Relaxed structures from a DFT study of interstitial H in amorphous In-Ga-Zn oxide (In:Ga:Zn = 1:1:4)

They can include metastable forms and reference structures, such as a clean host or a free molecule. Learned potentials proposed many of the starting structures, and made any amorphous part.

A periodic cell (Ga12HIn12O84Zn48, charge +1), relaxed in HSE06:
157
Lattice="12.4919 0 0 0 12.4919 0 0 0 12.4919" pbc="T T T"
Zn 0.59 7.025 0.104
Ga 2.439 2.068 0.151
O 2.821 4.665 0.195
O 1.902 0.311 0.276
Zn 5.406 10.837 0.291
O 6.46 4.421 0.372
O 9.633 5.98 0.377
In 7.422 6.242 0.445
Zn 3.791 6.403 0.402
O 5.387 7.423 0.444
O 5.725 0.299 0.459
O 8.437 2.079 0.741
O 11.28 0.88 0.796
O 9.649 8.991 0.982
O 8.495 11.7 1.131
Zn 11.631 9.609 1.391
Zn 2.72 11.335 1.379
Zn 0.376 0.247 1.603
Ga 7.35 3.293 1.551
O 3.226 2.429 1.821
O 0.829 10.801 1.853
In 9.658 0.77 2.007
Zn 4.914 1.216 1.977
Ga 2.978 4.24 1.958
O 0.189 6.723 2.041
Zn 10.196 5.293 2.094
O 7.32 7.314 2.238
Zn 5.542 8.304 2.157
O 5.689 10.239 2.152
O 3.702 5.953 2.362
Ga 8.888 8.272 2.475
O 8.372 4.441 2.573
Zn 7.448 11.072 2.593
O 6.045 2.602 2.654
O 3.6 12.431 2.766
O 10.713 11.85 3.141
O 0.713 1.442 3.177
In 1.847 6.645 3.235
O 1.711 4.42 3.267
O 9.681 6.857 3.293
O 11.593 9.154 3.307
Zn 0.138 3.269 3.549
O 2.164 8.706 3.478
Ga 0.808 9.904 3.494
O 11.031 4.302 3.582
Zn 11.53 7.22 3.626
O 8.403 9.638 3.624
Zn 2.635 1.408 3.736
O 9.017 1.7 3.745
Zn 7.781 5.919 3.725
Zn 4.903 11.334 3.653
O 6.621 12.301 3.852
Zn 9.283 3.533 4.13
Zn 4.649 6.266 4.079
O 5.097 8.201 4.101
Zn 12.102 0.159 4.169
Zn 10.201 10.356 4.187
Ga 5.755 3.301 4.344
O 6.072 5.09 4.402
Zn 6.808 9.047 4.691
Ga 7.717 0.898 4.81
O 3.99 2.89 4.77
O 0.69 11.069 4.857
O 2.911 6.274 5.013
Zn 3.44 8.9 4.961
Zn 2.451 4.225 5.189
H 6.426 6.874 5.312
O 7.325 7.223 5.275
O 3.974 10.816 5.298
O 6.944 2.451 5.481
O 11.746 6.917 5.544
O 0.446 3.648 5.57
O 2.331 1.057 5.734
O 9.131 4.833 5.718
In 11.254 4.858 5.944
Zn 2.234 11.618 5.91
O 11.719 0.662 5.955
O 8.774 0.028 6.063
O 10.457 9.955 6.104
O 6.812 10.213 6.158
Zn 4.017 1.77 6.436
Zn 0.676 1.895 6.395
Ga 11.046 8.243 6.646
O 2.494 8.441 6.579
Ga 5.282 11.025 6.636
Zn 11.881 11.239 6.719
Zn 8.556 10.739 6.829
Ga 10.134 0.945 6.901
In 8.109 6.298 6.936
Ga 2.782 6.627 6.921
Zn 8.067 3.266 6.966
O 10.085 2.756 7.116
O 2.753 4.705 7.065
O 5.138 0.307 7.152
O 9.616 7.529 7.518
O 1.179 11.226 7.572
O 6.939 4.77 7.747
O 4.407 6.594 7.842
Zn 4.852 4.617 7.96
O 11.903 4.957 8.058
O 4.536 10.128 8.075
O 4.53 2.65 8.19
Zn 1.271 4.171 8.153
O 12.067 8.572 8.162
In 1.59 9.233 8.242
O 10.813 12.3 8.213
O 7.74 1.814 8.265
O 0.584 2.208 8.355
Zn 5.248 8.313 8.406
O 7.119 7.514 8.519
Ga 5.984 1.483 8.621
Zn 11.271 3.1 8.632
O 1.727 6.992 8.707
O 8.329 10.397 8.73
Zn 0.683 0.235 8.82
Zn 3.944 11.772 8.86
In 12.136 6.707 9.257
In 8.903 8.463 9.356
O 2.624 0.432 9.575
Zn 3.024 2.447 9.584
Zn 9.804 11.611 9.649
In 7.061 5.715 9.73
O 5.584 12.427 9.715
O 2.325 4.327 9.798
In 3.328 6.307 9.922
Zn 7.116 11.304 9.969
O 5.103 5.154 10.135
In 8.453 2.372 10.19
O 10.28 7.131 10.211
O 4.416 8.178 10.215
O 1.545 9.912 10.232
O 8.613 4.481 10.287
O 10.565 2.616 10.351
O 6.365 2.366 10.509
O 12.442 12.126 10.606
O 8.489 0.217 10.698
O 10.061 9.995 10.762
Zn 12.092 10.101 10.85
Zn 10.197 5.208 11.1
O 7.588 7.265 11.133
Zn 1.99 11.758 11.084
O 12.255 5.703 11.195
Zn 5.138 0.969 11.274
Zn 5.983 8.403 11.325
Zn 2.955 9.006 11.305
In 11.812 1.439 11.439
O 3.803 2.33 11.437
Zn 1.26 4.486 11.433
Zn 5.267 3.739 11.451
O 6.855 10.164 11.583
O 2.381 7.196 11.78
O 0.849 2.705 12.003
Zn 10.345 7.752 12.074
O 12.11 8.704 12.26
Zn 8.781 10.318 12.262
O 3.53 10.576 12.28
Zn 7.614 0.514 12.434

A periodic cell (Ga12HIn12O84Zn48, charge +1), relaxed in r2SCAN:
157
Lattice="12.4919 0 0 0 12.4919 0 0 0 12.4919" pbc="T T T"
Ga 2.494 2.052 0.101
Zn 0.623 7.019 0.075
O 2.942 4.666 0.167
O 1.931 0.307 0.255
O 9.604 5.864 0.268
Zn 5.432 10.865 0.262
O 5.702 0.293 0.421
O 6.426 4.565 0.431
Zn 3.869 6.405 0.418
In 7.439 6.354 0.4
O 5.403 7.509 0.394
O 11.303 0.951 0.803
O 8.528 2.182 0.857
O 9.63 8.988 0.932
O 8.466 11.806 1.036
Zn 11.616 9.611 1.361
Zn 2.764 11.33 1.354
Ga 7.338 3.374 1.537
Zn 0.388 0.238 1.556
O 3.257 2.409 1.777
O 0.855 10.805 1.801
Zn 4.937 1.189 1.942
In 9.665 0.8 2.025
Ga 3.082 4.227 1.951
Zn 10.147 5.251 2.038
O 0.289 6.736 1.995
O 5.702 10.257 2.111
O 7.327 7.357 2.21
Zn 5.548 8.327 2.151
O 3.846 5.918 2.397
Ga 8.906 8.297 2.494
Zn 7.47 11.097 2.513
O 6.016 2.635 2.607
O 8.316 4.481 2.662
O 3.611 12.415 2.757
O 0.727 1.455 3.127
O 9.811 6.862 3.106
O 10.742 11.833 3.086
O 1.752 4.417 3.218
In 1.952 6.649 3.188
O 11.618 9.165 3.272
O 2.209 8.726 3.431
Ga 0.834 9.908 3.444
Zn 0.151 3.28 3.489
O 11.034 4.299 3.537
Zn 11.613 7.215 3.552
O 8.419 9.713 3.573
Zn 4.935 11.315 3.629
Zn 2.636 1.405 3.68
Zn 7.691 5.957 3.732
O 6.64 12.311 3.8
O 9.095 1.673 3.852
Zn 12.121 0.171 4.11
Zn 9.291 3.536 4.13
O 5.094 8.217 4.072
Zn 10.211 10.352 4.148
Zn 4.772 6.304 4.206
Ga 5.734 3.23 4.325
O 6.059 5.006 4.636
O 3.942 2.854 4.696
Zn 6.845 8.922 4.718
Ga 7.727 0.856 4.824
O 0.689 11.063 4.827
Zn 3.451 8.896 4.933
O 2.945 6.272 5.016
O 7.719 7.302 5.046
Zn 2.45 4.231 5.143
O 3.963 10.804 5.26
O 6.919 2.395 5.482
O 0.458 3.648 5.529
O 11.764 6.955 5.5
O 2.259 1.036 5.69
O 9.176 4.754 5.798
O 11.716 0.653 5.9
In 11.296 4.906 5.899
Zn 2.244 11.599 5.88
O 10.444 9.958 6.073
O 8.715 0.01 6.162
O 6.8 10.14 6.16
H 6.347 4.891 6.277
Zn 3.903 1.764 6.361
Zn 0.642 1.906 6.388
Ga 11.043 8.252 6.629
O 2.514 8.461 6.561
Ga 5.273 10.985 6.584
Zn 11.926 11.198 6.633
In 8.115 6.441 6.779
Zn 8.555 10.658 6.797
O 5.202 0.317 6.856
Ga 10.165 0.881 6.893
Zn 8.138 3.276 6.871
Ga 2.766 6.638 6.909
O 2.755 4.678 7.04
O 6.674 4.803 7.229
O 10.041 2.652 7.258
O 1.196 11.227 7.545
O 9.68 7.497 7.582
O 4.37 6.588 7.873
Zn 4.651 4.547 7.975
O 11.927 4.965 8.027
O 4.45 2.563 8.133
O 4.539 10.154 8.075
Ga 5.909 1.346 8.241
Zn 1.271 4.169 8.152
O 12.065 8.606 8.15
In 1.592 9.24 8.235
O 10.925 12.266 8.198
O 7.543 2.051 8.287
O 0.565 2.21 8.363
O 7.099 7.51 8.41
Zn 5.226 8.318 8.351
Zn 11.271 3.154 8.654
O 1.725 6.995 8.685
O 8.354 10.403 8.714
Zn 0.589 0.207 8.791
Zn 3.884 11.667 8.974
In 12.126 6.724 9.248
In 8.929 8.472 9.39
O 5.61 0.015 9.566
O 2.592 0.394 9.553
Zn 2.969 2.392 9.564
Zn 9.878 11.614 9.632
In 6.989 5.838 9.686
O 2.367 4.319 9.765
O 8.573 4.577 9.904
In 3.338 6.311 9.928
Zn 7.187 11.41 9.935
In 8.437 2.452 10.133
O 5.127 5.04 10.05
O 10.287 7.096 10.244
O 4.429 8.193 10.178
O 1.532 9.923 10.243
O 10.559 2.894 10.457
O 8.587 0.293 10.61
O 12.395 12.164 10.621
O 10.079 10.007 10.749
Zn 12.083 10.093 10.854
Zn 10.169 5.101 10.984
O 7.58 7.374 11.055
Zn 1.932 11.764 11.085
Zn 5.204 0.979 11.189
O 6.647 2.331 11.17
O 12.325 5.711 11.174
Zn 5.968 8.53 11.294
Zn 2.959 9.007 11.316
In 11.784 1.524 11.432
O 3.849 2.324 11.359
Zn 1.328 4.516 11.433
Zn 5.299 3.743 11.529
O 6.878 10.246 11.513
O 2.433 7.195 11.782
O 0.921 2.713 11.922
Zn 10.37 7.678 12.109
O 12.117 8.685 12.247
Zn 8.806 10.382 12.249
O 3.555 10.58 12.234
Zn 7.605 0.746 12.375

A periodic cell (Ga12HIn12O84Zn48, charge +1), relaxed in HSE06:
157
Lattice="12.4919 0 0 0 12.4919 0 0 0 12.4919" pbc="T T T"
Ga 2.492 2.067 0.094
Zn 0.633 7.029 0.073
O 2.903 4.68 0.179
O 1.931 0.323 0.258
O 9.589 5.872 0.263
Zn 5.427 10.875 0.268
O 5.706 0.3 0.416
O 6.445 4.56 0.434
In 7.431 6.349 0.404
Zn 3.854 6.412 0.423
O 5.403 7.5 0.404
O 11.299 0.962 0.803
O 8.528 2.174 0.876
O 9.624 8.987 0.928
O 8.472 11.804 1.045
Zn 11.616 9.607 1.362
Zn 2.755 11.342 1.351
Ga 7.343 3.369 1.545
Zn 0.387 0.254 1.556
O 3.248 2.426 1.767
O 0.854 10.814 1.808
Zn 4.926 1.208 1.924
Ga 3.056 4.237 1.949
In 9.669 0.795 2.024
Zn 10.129 5.247 2.036
O 0.32 6.75 2.004
O 5.701 10.261 2.113
O 7.33 7.348 2.204
Zn 5.555 8.333 2.155
O 3.829 5.92 2.397
Ga 8.905 8.289 2.482
Zn 7.471 11.092 2.521
O 6.017 2.637 2.607
O 8.318 4.472 2.67
O 3.617 12.429 2.751
O 0.719 1.458 3.137
O 9.817 6.865 3.09
O 10.741 11.841 3.091
O 1.752 4.428 3.23
In 1.965 6.66 3.195
O 11.624 9.166 3.267
O 2.2 8.729 3.447
Ga 0.832 9.913 3.442
Zn 0.155 3.292 3.496
O 11.036 4.303 3.534
Zn 11.611 7.217 3.542
O 8.425 9.697 3.564
Zn 4.939 11.335 3.628
Zn 2.631 1.404 3.681
Zn 7.676 5.953 3.726
O 9.102 1.668 3.844
O 6.654 12.304 3.813
Zn 12.118 0.17 4.122
Zn 9.309 3.532 4.13
O 5.1 8.21 4.078
Zn 10.214 10.345 4.138
Zn 4.762 6.301 4.206
Ga 5.736 3.227 4.322
O 6.052 5.001 4.623
O 3.948 2.856 4.702
Zn 6.859 8.902 4.729
Ga 7.74 0.858 4.819
O 0.687 11.06 4.826
Zn 3.452 8.899 4.937
O 2.94 6.284 5.021
Zn 2.453 4.239 5.146
O 7.724 7.28 5.056
O 3.966 10.806 5.26
O 6.927 2.393 5.47
O 0.449 3.659 5.54
O 11.755 6.955 5.496
O 2.26 1.036 5.691
O 9.202 4.745 5.82
O 11.714 0.652 5.911
In 11.305 4.921 5.901
Zn 2.237 11.6 5.879
O 10.45 9.951 6.068
O 6.802 10.143 6.149
O 8.717 0.014 6.164
H 6.354 4.89 6.259
Zn 3.907 1.759 6.357
Zn 0.64 1.909 6.383
Ga 11.037 8.248 6.623
O 2.528 8.463 6.582
Ga 5.277 10.98 6.578
Zn 11.923 11.198 6.636
In 8.125 6.425 6.779
Zn 8.55 10.663 6.8
O 5.189 0.306 6.876
Ga 10.167 0.869 6.903
Zn 8.134 3.267 6.874
Ga 2.769 6.642 6.917
O 2.754 4.691 7.038
O 6.676 4.809 7.206
O 10.023 2.626 7.285
O 1.195 11.214 7.546
O 9.666 7.507 7.567
O 4.365 6.586 7.883
Zn 4.655 4.551 7.976
O 11.924 4.969 8.029
O 4.449 2.564 8.133
Zn 1.272 4.177 8.149
O 12.065 8.577 8.141
O 4.566 10.155 8.073
Ga 5.899 1.345 8.245
In 1.572 9.23 8.229
O 10.918 12.246 8.197
O 7.522 2.059 8.296
O 0.572 2.212 8.357
O 7.113 7.486 8.416
Zn 5.23 8.312 8.357
Zn 11.274 3.146 8.649
O 1.722 6.994 8.688
O 8.346 10.386 8.717
Zn 0.601 0.204 8.796
Zn 3.904 11.673 8.965
In 12.13 6.715 9.248
In 8.93 8.464 9.37
O 5.613 0.024 9.573
O 2.599 0.387 9.556
Zn 2.976 2.395 9.568
Zn 9.862 11.605 9.63
In 6.997 5.836 9.695
O 2.374 4.333 9.761
O 8.564 4.567 9.906
In 3.338 6.318 9.92
Zn 7.179 11.399 9.943
In 8.438 2.441 10.121
O 5.137 5.055 10.052
O 10.284 7.101 10.225
O 4.436 8.187 10.179
O 1.528 9.921 10.226
O 10.549 2.857 10.447
O 8.575 0.285 10.604
O 12.398 12.176 10.627
O 10.077 10 10.745
Zn 12.082 10.093 10.851
Zn 10.143 5.121 10.981
O 7.578 7.353 11.063
Zn 1.932 11.773 11.087
Zn 5.213 0.997 11.192
O 6.667 2.333 11.172
O 12.322 5.725 11.167
Zn 5.972 8.511 11.304
Zn 2.961 9.015 11.296
In 11.782 1.525 11.438
O 3.852 2.337 11.362
Zn 1.319 4.515 11.418
Zn 5.328 3.746 11.515
O 6.867 10.238 11.519
O 2.441 7.198 11.768
O 0.919 2.707 11.903
Zn 10.362 7.688 12.093
O 12.113 8.687 12.248
Zn 8.796 10.377 12.249
O 3.549 10.585 12.234
Zn 7.615 0.747 12.382

A periodic cell (Ga12HIn12O84Zn48, charge +1), relaxed in r2SCAN:
157
Lattice="12.4919 0 0 0 12.4919 0 0 0 12.4919" pbc="T T T"
Ga 2.518 2.054 0.138
Zn 0.607 7.026 0.11
O 2.981 4.662 0.174
Zn 5.404 10.828 0.22
O 1.934 0.312 0.26
O 9.624 5.965 0.29
In 7.455 6.384 0.275
O 5.415 7.525 0.288
O 5.667 0.262 0.427
O 6.443 4.598 0.44
Zn 3.89 6.409 0.405
O 11.312 0.861 0.806
O 8.537 2.166 0.818
O 9.633 9.052 0.918
O 8.433 11.792 1.046
Zn 11.585 9.683 1.398
Zn 2.776 11.343 1.356
Ga 7.366 3.384 1.508
Zn 0.42 0.24 1.591
O 3.288 2.42 1.809
O 0.88 10.803 1.836
In 9.66 0.774 2.008
Zn 4.988 1.181 1.988
Ga 3.113 4.242 1.963
Zn 10.167 5.272 2.044
O 0.273 6.725 2.018
O 7.335 7.372 2.107
Zn 5.567 8.317 2.09
O 5.668 10.249 2.083
O 3.823 5.97 2.392
Ga 8.9 8.314 2.453
Zn 7.432 11.098 2.52
O 6.062 2.644 2.607
O 8.368 4.472 2.619
O 3.613 12.422 2.759
O 9.808 6.889 3.076
O 10.746 11.799 3.076
O 0.744 1.454 3.156
O 1.782 4.426 3.233
In 1.934 6.649 3.206
O 11.613 9.163 3.298
Zn 0.172 3.288 3.485
O 11.05 4.286 3.532
O 8.403 9.719 3.543
Ga 0.819 9.913 3.476
Zn 7.684 5.979 3.626
Zn 11.592 7.216 3.584
O 2.165 8.707 3.567
Zn 4.915 11.287 3.612
Zn 2.667 1.418 3.692
O 9.092 1.647 3.824
O 6.6 12.343 3.782
O 5.098 8.236 4.039
Zn 12.099 0.17 4.104
Zn 9.28 3.514 4.105
Zn 4.763 6.329 4.201
Zn 10.182 10.337 4.156
Ga 5.788 3.296 4.323
O 6.097 5.074 4.502
O 3.991 2.89 4.698
Zn 6.851 8.91 4.713
Ga 7.71 0.871 4.816
O 0.682 11.072 4.855
O 7.789 7.32 4.969
Zn 3.49 8.909 4.968
Zn 2.475 4.217 5.15
O 2.923 6.316 5.057
O 3.969 10.829 5.276
O 6.967 2.445 5.476
O 0.491 3.644 5.534
O 11.697 6.91 5.524
O 2.314 1.05 5.71
O 9.168 4.712 5.734
O 11.71 0.641 5.898
In 11.271 4.833 5.902
Zn 2.242 11.617 5.894
O 8.717 0.01 6.138
O 10.408 9.925 6.084
O 6.815 10.197 6.082
Zn 3.966 1.811 6.359
Zn 0.655 1.883 6.36
Ga 5.34 11.105 6.529
In 7.984 6.288 6.645
Ga 10.894 8.175 6.628
Zn 11.885 11.192 6.615
O 5.328 0.424 6.795
O 2.835 8.507 6.796
Zn 8.55 10.654 6.791
Ga 10.149 0.901 6.882
Zn 8.137 3.285 6.927
Ga 2.786 6.563 6.937
O 2.823 4.628 7.052
O 10.1 2.691 7.179
O 1.16 11.207 7.544
O 6.888 4.732 7.639
O 9.498 7.452 7.571
Zn 4.864 4.536 7.887
O 4.435 6.569 7.852
O 11.943 4.919 8.025
H 5.999 7.102 7.991
Zn 1.294 4.109 8.119
O 11.992 8.505 8.11
O 4.638 10.408 8.086
O 4.524 2.58 8.156
O 6.914 7.387 8.237
Zn 4.452 8.55 8.198
In 1.452 9.222 8.232
O 10.893 12.269 8.194
Ga 5.998 1.379 8.256
O 7.687 1.95 8.331
O 0.57 2.186 8.326
O 1.737 6.949 8.639
Zn 11.278 3.103 8.652
O 8.329 10.359 8.705
Zn 0.561 0.211 8.788
Zn 3.855 11.827 8.957
In 12.142 6.651 9.239
In 8.968 8.468 9.403
O 5.613 0.07 9.568
O 2.542 0.463 9.575
Zn 3.031 2.44 9.573
In 7.099 5.644 9.595
Zn 9.834 11.613 9.617
O 2.326 4.31 9.782
In 3.351 6.239 9.945
Zn 7.127 11.369 9.903
O 5.148 5.074 10.104
O 4.285 8.222 10.107
In 8.491 2.386 10.231
O 8.672 4.502 10.2
O 1.485 9.889 10.227
O 10.344 7.125 10.251
O 10.617 2.721 10.419
O 12.428 12.13 10.622
O 8.538 0.205 10.658
O 10.074 10.004 10.74
O 7.571 7.358 10.86
Zn 12.068 10.113 10.895
Zn 10.265 5.15 11.072
Zn 5.927 8.481 11.103
Zn 1.95 11.747 11.087
Zn 5.208 0.998 11.206
O 6.643 2.339 11.18
O 12.314 5.681 11.201
Zn 2.877 8.981 11.335
O 3.852 2.339 11.382
In 11.858 1.477 11.468
Zn 1.336 4.503 11.478
O 6.828 10.194 11.472
Zn 5.309 3.765 11.554
O 2.403 7.156 11.785
O 0.917 2.73 12.041
Zn 10.401 7.744 12.117
Zn 8.765 10.409 12.215
O 3.503 10.571 12.212
O 12.142 8.723 12.302
Zn 7.563 0.718 12.403

A periodic cell (Ga12HIn12O84Zn48, charge +1), relaxed in HSE06:
157
Lattice="12.4919 0 0 0 12.4919 0 0 0 12.4919" pbc="T T T"
Ga 2.513 2.073 0.126
Zn 0.618 7.041 0.111
O 2.936 4.675 0.184
Zn 5.398 10.838 0.222
O 1.935 0.332 0.267
O 9.604 5.989 0.289
In 7.443 6.386 0.276
O 5.418 7.513 0.294
O 5.671 0.27 0.414
O 6.468 4.593 0.437
Zn 3.873 6.417 0.409
O 11.31 0.879 0.812
O 8.539 2.159 0.838
O 9.627 9.06 0.923
O 8.437 11.794 1.058
Zn 11.583 9.689 1.404
Zn 2.765 11.353 1.354
Ga 7.373 3.38 1.517
Zn 0.42 0.26 1.593
O 3.274 2.439 1.797
O 0.878 10.816 1.849
In 9.663 0.77 2.01
Zn 4.965 1.203 1.954
Ga 3.084 4.255 1.96
Zn 10.145 5.276 2.045
O 0.301 6.739 2.029
O 7.337 7.366 2.102
Zn 5.577 8.326 2.093
O 5.666 10.255 2.082
O 3.804 5.975 2.389
Ga 8.897 8.308 2.446
Zn 7.435 11.09 2.529
O 6.064 2.636 2.601
O 8.37 4.464 2.629
O 3.618 12.438 2.751
O 9.809 6.895 3.071
O 10.742 11.803 3.08
O 0.733 1.458 3.169
O 1.78 4.438 3.246
In 1.944 6.66 3.216
O 11.617 9.166 3.296
Zn 0.173 3.301 3.494
O 11.052 4.295 3.531
O 8.405 9.701 3.544
Ga 0.816 9.918 3.478
Zn 7.665 5.972 3.624
Zn 11.589 7.221 3.575
O 2.155 8.709 3.581
Zn 4.922 11.315 3.608
Zn 2.658 1.417 3.692
O 9.101 1.643 3.82
O 6.621 12.325 3.807
O 5.101 8.232 4.042
Zn 12.092 0.166 4.117
Zn 9.3 3.512 4.109
Zn 4.755 6.328 4.198
Zn 10.182 10.33 4.151
Ga 5.786 3.284 4.313
O 6.078 5.059 4.471
O 3.993 2.888 4.699
Zn 6.862 8.891 4.729
Ga 7.727 0.872 4.815
O 0.678 11.068 4.857
O 7.774 7.289 4.985
Zn 3.491 8.911 4.968
O 2.92 6.324 5.062
Zn 2.477 4.224 5.153
O 3.969 10.831 5.267
O 6.97 2.44 5.464
O 0.481 3.655 5.543
O 11.688 6.915 5.523
O 2.312 1.051 5.711
O 9.196 4.708 5.755
O 11.708 0.637 5.91
In 11.284 4.854 5.902
Zn 2.234 11.619 5.891
O 8.719 0.008 6.143
O 10.412 9.919 6.084
O 6.806 10.186 6.092
Zn 3.968 1.805 6.353
Zn 0.649 1.886 6.356
Ga 5.333 11.097 6.522
Ga 10.897 8.177 6.631
Zn 11.885 11.191 6.624
In 8.013 6.279 6.656
O 5.311 0.411 6.808
O 2.839 8.501 6.807
Zn 8.541 10.653 6.797
Ga 10.15 0.885 6.893
Zn 8.136 3.274 6.929
Ga 2.796 6.563 6.944
O 2.822 4.636 7.049
O 10.083 2.664 7.196
O 1.163 11.195 7.547
O 6.903 4.736 7.637
O 9.497 7.468 7.571
Zn 4.875 4.535 7.89
O 4.442 6.563 7.854
O 11.939 4.925 8.028
H 6.01 7.076 7.989
Zn 1.293 4.119 8.118
O 12.012 8.483 8.1
O 4.621 10.405 8.071
O 4.525 2.58 8.154
O 6.919 7.363 8.238
Zn 4.463 8.545 8.201
In 1.454 9.217 8.224
O 10.889 12.249 8.196
Ga 5.988 1.373 8.254
O 7.668 1.947 8.336
O 0.581 2.188 8.32
Zn 11.283 3.092 8.643
O 1.744 6.944 8.64
O 8.324 10.344 8.713
Zn 0.575 0.208 8.796
Zn 3.866 11.832 8.953
In 12.152 6.648 9.237
In 8.969 8.466 9.401
O 5.613 0.071 9.57
O 2.549 0.459 9.584
Zn 3.036 2.444 9.577
In 7.11 5.635 9.591
Zn 9.823 11.603 9.619
O 2.334 4.322 9.778
In 3.356 6.242 9.937
Zn 7.123 11.362 9.914
O 5.16 5.088 10.106
O 4.293 8.213 10.105
In 8.494 2.375 10.212
O 8.679 4.492 10.183
O 10.353 7.141 10.237
O 1.485 9.884 10.208
O 10.604 2.651 10.39
O 12.433 12.133 10.632
O 8.527 0.194 10.657
O 10.071 9.994 10.741
O 7.578 7.339 10.858
Zn 12.072 10.111 10.889
Zn 10.235 5.203 11.068
Zn 5.935 8.461 11.108
Zn 1.95 11.756 11.096
Zn 5.217 1.016 11.2
O 6.665 2.34 11.174
O 12.309 5.699 11.194
Zn 2.881 8.989 11.311
O 3.859 2.354 11.385
In 11.849 1.468 11.473
Zn 5.342 3.767 11.539
Zn 1.321 4.502 11.46
O 6.818 10.184 11.476
O 2.412 7.161 11.771
O 0.912 2.72 12.005
Zn 10.395 7.771 12.107
Zn 8.754 10.411 12.218
O 3.493 10.578 12.211
O 12.141 8.732 12.309
Zn 7.574 0.721 12.41

A periodic cell (Ga12HIn12O84Zn48, charge -1), relaxed in r2SCAN:
157
Lattice="12.4919 0 0 0 12.4919 0 0 0 12.4919" pbc="T T T"
Ga 2.481 2.07 0.049
Zn 0.648 7.104 0.029
O 3.683 10.284 0.098
O 2.714 4.671 0.196
O 2.089 0.259 0.257
O 9.655 5.915 0.321
In 7.471 6.234 0.333
Zn 5.494 10.844 0.348
Zn 3.767 6.367 0.387
O 5.361 7.396 0.387
O 5.728 0.273 0.484
O 6.417 4.473 0.495
O 11.364 1.019 0.871
O 8.559 2.196 0.917
O 9.597 9.025 0.894
O 8.451 11.817 0.981
Zn 11.567 9.722 1.379
Zn 2.795 11.268 1.436
Zn 0.491 0.303 1.505
Ga 7.342 3.335 1.63
O 3.23 2.413 1.756
O 0.857 10.855 1.832
Ga 2.996 4.224 1.949
O 0.335 6.776 1.933
In 9.686 0.798 2.031
Zn 4.907 1.192 1.962
Zn 10.15 5.232 2.063
O 7.327 7.308 2.131
Zn 5.546 8.296 2.093
O 5.796 10.226 2.197
O 3.766 5.919 2.372
Ga 8.886 8.265 2.426
Zn 7.524 11.134 2.534
O 6.032 2.572 2.677
O 8.338 4.47 2.691
O 3.633 12.405 2.83
O 10.73 11.787 3.043
O 9.812 6.872 3.091
O 0.76 1.427 3.159
In 1.916 6.665 3.222
O 1.723 4.42 3.266
O 11.626 9.179 3.257
Zn 0.146 3.239 3.494
O 11.044 4.26 3.51
Zn 11.623 7.223 3.452
O 2.192 8.739 3.528
O 8.424 9.679 3.515
Ga 0.83 9.928 3.454
Zn 2.663 1.392 3.739
Zn 7.647 5.96 3.709
Zn 4.994 11.318 3.676
O 6.681 12.341 3.814
O 9.123 1.664 3.868
O 5.092 8.199 4.025
Zn 12.09 0.149 4.089
Zn 10.184 10.32 4.124
Zn 9.294 3.53 4.179
Zn 4.731 6.298 4.172
Ga 5.741 3.26 4.367
O 6.041 5.034 4.489
O 3.951 2.844 4.725
Zn 6.852 8.887 4.657
O 0.704 11.094 4.828
Ga 7.739 0.895 4.86
O 2.924 6.313 5.04
O 7.739 7.288 5.043
Zn 3.507 8.905 4.958
Zn 2.442 4.218 5.157
O 4.004 10.82 5.341
O 11.869 6.905 5.361
O 6.964 2.46 5.512
O 0.454 3.602 5.524
O 2.295 1.03 5.744
O 9.24 4.728 5.799
O 11.676 0.624 5.894
In 11.341 4.93 5.856
Zn 2.255 11.596 5.905
O 10.385 9.97 6.025
O 6.845 10.19 6.013
O 8.7 0.037 6.195
Zn 3.942 1.771 6.411
Zn 0.626 1.857 6.362
Ga 11.24 8.256 6.55
Ga 5.375 11.037 6.596
Zn 11.908 11.15 6.607
Zn 8.586 10.631 6.712
O 5.309 0.363 6.841
In 8.156 6.402 6.765
O 2.916 8.505 6.754
Ga 2.831 6.601 6.933
Ga 10.158 0.865 6.951
Zn 8.104 3.302 6.976
O 2.777 4.647 7.025
O 9.993 2.624 7.363
O 9.815 7.527 7.535
O 1.172 11.197 7.542
O 6.981 4.829 7.662
Zn 4.945 4.533 7.879
O 4.453 6.465 7.867
O 11.97 4.996 7.989
O 4.545 2.601 8.145
Zn 1.291 4.117 8.107
O 5.03 10.225 8.245
O 10.899 12.194 8.223
Ga 5.929 1.301 8.331
O 0.505 2.2 8.302
Zn 5.243 8.236 8.277
In 1.701 9.252 8.273
O 7.597 1.93 8.371
O 7.165 7.59 8.377
Zn 11.303 3.209 8.639
O 1.722 7.006 8.607
H 11.736 9.214 8.634
O 8.262 10.463 8.651
Zn 0.577 0.227 8.777
Zn 3.759 11.535 9.121
In 12.137 6.707 9.277
In 8.917 8.466 9.341
O 12.33 9.008 9.383
O 2.541 0.531 9.48
Zn 6.575 10.804 9.532
Zn 3.028 2.443 9.568
In 7.017 5.817 9.6
Zn 9.607 11.679 9.591
O 5.501 12.472 9.616
O 2.306 4.306 9.777
In 3.357 6.214 9.907
O 2.457 10.272 9.982
In 8.541 2.53 10.141
O 5.157 5.012 10.129
O 4.5 8.068 10.111
O 10.272 7.08 10.23
O 8.453 4.59 10.384
O 10.688 3.139 10.472
O 9.848 10.008 10.704
O 12.409 12.069 10.661
O 9.342 0.666 10.848
Zn 11.813 10.2 10.92
O 7.59 7.346 11.047
Zn 1.875 11.889 11.042
Zn 10.238 5.087 11.081
O 6.733 2.15 11.152
O 12.338 5.757 11.201
Zn 5.183 0.9 11.261
Zn 5.96 8.405 11.323
Zn 3.162 9.002 11.306
In 11.471 1.41 11.384
O 3.908 2.344 11.379
Zn 1.171 4.382 11.412
O 6.758 10.21 11.42
Zn 5.473 3.658 11.485
O 2.427 7.235 11.684
O 0.86 2.528 11.799
Zn 10.363 7.716 12.085
Zn 8.645 10.349 12.209
O 12.097 8.798 12.268
Zn 7.675 0.795 12.353
